Relaxed surfaces of FeCo3 (Pm-3m)

Miller indices refer to the conventional cell with roughly a = 3.5 Å. A slab's termination, or an adsorbate's site, needn't be the most stable one. Unless it was free, the lattice is the bulk crystal's, which may come from another functional.

A (111) slab with H added as an adsorbate (Co45Fe15H, net moment 115.4 μB), relaxed in RPBE with the first 36 atoms held:
61
Lattice="7.5957 4.3854 0 0 8.7707 0 0 0 22.4091" pbc="T T F"
Fe 0 0 5.836
Fe 2.532 4.385 5.836
Fe 5.064 8.771 5.836
Co 1.273 2.189 5.868
Co 3.791 2.189 5.868
Co 0 4.393 5.868
Co 5.064 4.393 5.868
Co 1.259 6.574 5.868
Co 3.804 6.574 5.868
Co 6.323 6.574 5.868
Co 2.532 8.778 5.868
Co 6.336 10.96 5.868
Co 1.265 0.731 7.88
Fe 0 2.924 7.91
Co 2.532 2.924 7.88
Fe 5.064 2.924 7.91
Co 1.266 5.116 7.88
Co 3.797 5.116 7.88
Co 6.33 5.116 7.88
Co 0 7.31 7.88
Fe 2.532 7.309 7.91
Co 5.064 7.31 7.88
Co 3.798 9.501 7.88
Co 6.329 9.501 7.88
Co 0 1.462 9.955
Fe 2.532 1.462 9.955
Co 1.266 3.654 9.955
Co 3.798 3.654 9.955
Co 6.33 3.654 9.955
Fe 0 5.847 9.955
Co 2.532 5.847 9.955
Fe 5.064 5.847 9.955
Co 1.266 8.04 9.955
Co 3.798 8.04 9.955
Co 6.33 8.04 9.955
Co 5.064 10.232 9.955
Co 1.265 2.191 12.024
Co 3.797 2.195 12.024
Co 0 4.387 12.028
Fe 2.524 4.39 12.016
Co 5.061 4.385 12.024
Co 1.265 6.577 12.028
Co 3.799 6.58 12.024
Co 6.331 6.576 12.024
Fe 0 8.762 12.016
Co 2.534 8.771 12.024
Fe 5.072 8.775 12.016
Co 6.331 10.963 12.028
Co 2.53 2.914 14.038
Co 3.805 5.122 14.038
Co 6.321 5.12 14.038
Co 5.065 7.299 14.038
Co 1.275 9.505 14.038
Co 3.79 9.508 14.038
Fe 0 2.914 14.057
Fe 5.056 2.928 14.057
Co 1.269 5.115 14.067
Co 0 7.312 14.067
Fe 2.54 7.314 14.057
Co 6.327 9.5 14.067
H 0 5.847 15.029

A (111) slab with H added as an adsorbate (Co45Fe15H, net moment 115.5 μB), relaxed in RPBE with the first 36 atoms held:
61
Lattice="7.5957 4.3854 0 0 8.7707 0 0 0 22.4091" pbc="T T F"
Fe 0 0 5.836
Fe 2.532 4.385 5.836
Fe 5.064 8.771 5.836
Co 1.273 2.189 5.868
Co 3.791 2.189 5.868
Co 0 4.393 5.868
Co 5.064 4.393 5.868
Co 1.259 6.574 5.868
Co 3.804 6.574 5.868
Co 6.323 6.574 5.868
Co 2.532 8.778 5.868
Co 6.336 10.96 5.868
Co 1.265 0.731 7.88
Fe 0 2.924 7.91
Co 2.532 2.924 7.88
Fe 5.064 2.924 7.91
Co 1.266 5.116 7.88
Co 3.797 5.116 7.88
Co 6.33 5.116 7.88
Co 0 7.31 7.88
Fe 2.532 7.309 7.91
Co 5.064 7.31 7.88
Co 3.798 9.501 7.88
Co 6.329 9.501 7.88
Co 0 1.462 9.955
Fe 2.532 1.462 9.955
Co 1.266 3.654 9.955
Co 3.798 3.654 9.955
Co 6.33 3.654 9.955
Fe 0 5.847 9.955
Co 2.532 5.847 9.955
Fe 5.064 5.847 9.955
Co 1.266 8.04 9.955
Co 3.798 8.04 9.955
Co 6.33 8.04 9.955
Co 5.064 10.232 9.955
Fe 0 0.002 12.011
Co 1.268 2.192 12.032
Co 3.8 2.195 12.025
Co 0 4.373 12.04
Fe 2.533 4.388 11.998
Co 5.071 4.39 12.04
Co 1.264 6.576 12.027
Co 3.795 6.581 12.025
Co 6.328 6.578 12.032
Co 2.525 8.776 12.04
Fe 5.063 8.773 11.998
Co 6.331 10.961 12.027
Co 2.546 2.927 14.033
Co 1.26 5.115 14.037
Co 3.811 5.123 14.037
Co 0 7.28 14.039
Co 5.05 7.312 14.033
Co 3.785 9.508 14.037
Co 6.336 9.501 14.037
Co 1.274 0.736 14.077
Fe 0 2.928 14.08
Co 6.321 5.122 14.077
Fe 2.527 7.311 14.064
Fe 5.069 11.696 14.064
H 0 1.4 15.062

A (111) slab with H added as an adsorbate (Co45Fe15H, net moment 115.5 μB), relaxed in RPBE with the first 36 atoms held:
61
Lattice="7.5957 4.3854 0 0 8.7707 0 0 0 22.4091" pbc="T T F"
Fe 0 0 5.836
Fe 2.532 4.385 5.836
Fe 5.064 8.771 5.836
Co 1.273 2.189 5.868
Co 3.791 2.189 5.868
Co 0 4.393 5.868
Co 5.064 4.393 5.868
Co 1.259 6.574 5.868
Co 3.804 6.574 5.868
Co 6.323 6.574 5.868
Co 2.532 8.778 5.868
Co 6.336 10.96 5.868
Co 1.265 0.731 7.88
Fe 0 2.924 7.91
Co 2.532 2.924 7.88
Fe 5.064 2.924 7.91
Co 1.266 5.116 7.88
Co 3.797 5.116 7.88
Co 6.33 5.116 7.88
Co 0 7.31 7.88
Fe 2.532 7.309 7.91
Co 5.064 7.31 7.88
Co 3.798 9.501 7.88
Co 6.329 9.501 7.88
Co 0 1.462 9.955
Fe 2.532 1.462 9.955
Co 1.266 3.654 9.955
Co 3.798 3.654 9.955
Co 6.33 3.654 9.955
Fe 0 5.847 9.955
Co 2.532 5.847 9.955
Fe 5.064 5.847 9.955
Co 1.266 8.04 9.955
Co 3.798 8.04 9.955
Co 6.33 8.04 9.955
Co 5.064 10.232 9.955
Fe 0 0 12.001
Co 1.268 2.188 12.035
Co 3.802 2.195 12.023
Co 0 4.381 12.023
Fe 2.532 4.386 12.001
Co 5.067 4.39 12.035
Co 1.261 6.579 12.035
Co 3.794 6.58 12.023
Co 6.328 6.573 12.035
Co 2.529 8.775 12.035
Fe 5.064 8.771 12.001
Co 6.336 10.964 12.035
Co 2.529 2.913 14.033
Co 1.258 5.125 14.033
Co 3.81 5.119 14.033
Co 5.067 7.298 14.033
Co 3.787 9.505 14.033
Co 6.338 9.51 14.033
Co 1.274 0.736 14.074
Fe 0 2.938 14.067
Fe 5.052 2.917 14.067
Co 6.323 5.121 14.073
Co 0.001 7.3 14.073
Fe 2.545 7.302 14.067
H 0 0 15.048
